Relaxed structures from a DFT study of gaseous WF5(NHMe); name: pentafluoro(methylamido)tungsten

They can include metastable forms and fragments. An ion may have rearranged or come apart. Learned potentials proposed many of the starting structures.

The neutral form of WF5(NHMe) (1 C, 5 F, 4 H, 1 N and 1 W atoms, singlet), relaxed in ωB97X-D3(BJ):
12
pbc="F F F"
W -1.127 0.232 0.566
F -2.762 -0.064 1.43
F -2.146 0.122 -0.988
F -0.762 -1.572 0.521
F -0.46 0.383 2.297
F -1.214 2.071 0.465
C 1.571 -0.55 -0.771
N 0.569 0.405 -0.322
H 1.241 -1.562 -0.549
H 2.522 -0.367 -0.262
H 1.726 -0.455 -1.849
H 0.841 1.358 -0.538

The cation of WF5(NHMe) (1 C, 5 F, 4 H, 1 N and 1 W atoms, charge +1, doublet), relaxed in ωB97X-D3(BJ):
12
pbc="F F F"
W 1.357 0.518 0.156
F 1.348 0.287 1.957
F 0.908 0.646 -1.601
F 3.106 0.89 -0.027
F 0.774 2.219 0.406
F 1.48 -1.283 -0.053
C -1.551 -0.798 -0.442
N -0.764 0.063 0.373
H -0.962 -1.257 -1.232
H -2.388 -0.22 -0.864
H -2.017 -1.566 0.195
H -1.291 0.5 1.133

The anion of WF5(NHMe) (1 C, 5 F, 4 H, 1 N and 1 W atoms, charge -1, doublet), relaxed in ωB97X-D3(BJ):
12
pbc="F F F"
W -1.112 0.206 0.561
F -2.848 0.004 1.462
F -2.093 0.043 -1.046
F -0.841 -1.71 0.58
F -0.387 0.312 2.301
F -1.304 2.129 0.503
C 1.58 -0.512 -0.781
N 0.604 0.46 -0.337
H 1.226 -1.513 -0.535
H 2.555 -0.366 -0.294
H 1.739 -0.465 -1.868
H 0.883 1.412 -0.544

The neutral form of WF4(NHMe) (1 C, 4 F, 4 H, 1 N and 1 W atoms, doublet), relaxed in ωB97X-D3(BJ):
11
pbc="F F F"
W 1.084 0.273 0.851
F 1.329 1.479 -0.601
F 0.862 -0.92 2.317
F 0.685 1.701 1.955
F 2.574 -0.673 0.3
C -1.154 -0.118 -1.15
N -0.476 -0.452 0.102
H -0.615 0.682 -1.652
H -2.176 0.213 -0.947
H -1.186 -0.992 -1.806
H -0.928 -1.192 0.63

The cation of WF4(NHMe) (1 C, 4 F, 4 H, 1 N and 1 W atoms, charge +1, singlet), relaxed in ωB97X-D3(BJ):
11
pbc="F F F"
W 1.062 0.244 0.857
F 1.302 1.381 -0.535
F 0.881 -0.868 2.279
F 0.748 1.669 1.937
F 2.583 -0.629 0.389
C -1.172 -0.095 -1.178
N -0.462 -0.448 0.077
H -0.658 0.725 -1.674
H -2.189 0.202 -0.922
H -1.184 -0.974 -1.823
H -0.911 -1.207 0.591

The anion of WF4(NHMe) (1 C, 4 F, 4 H, 1 N and 1 W atoms, charge -1, triplet), relaxed in ωB97X-D3(BJ):
11
pbc="F F F"
W -1.032 0.891 0.267
F -1.772 1.824 -1.242
F 0.604 2.061 0.141
F -1.24 1.439 2.098
F -2.669 -0.276 0.396
C 1.388 -0.882 -0.323
N -0.033 -0.723 -0.078
H 1.861 0.1 -0.277
H 1.863 -1.529 0.428
H 1.587 -1.315 -1.313
H -0.556 -1.591 -0.096
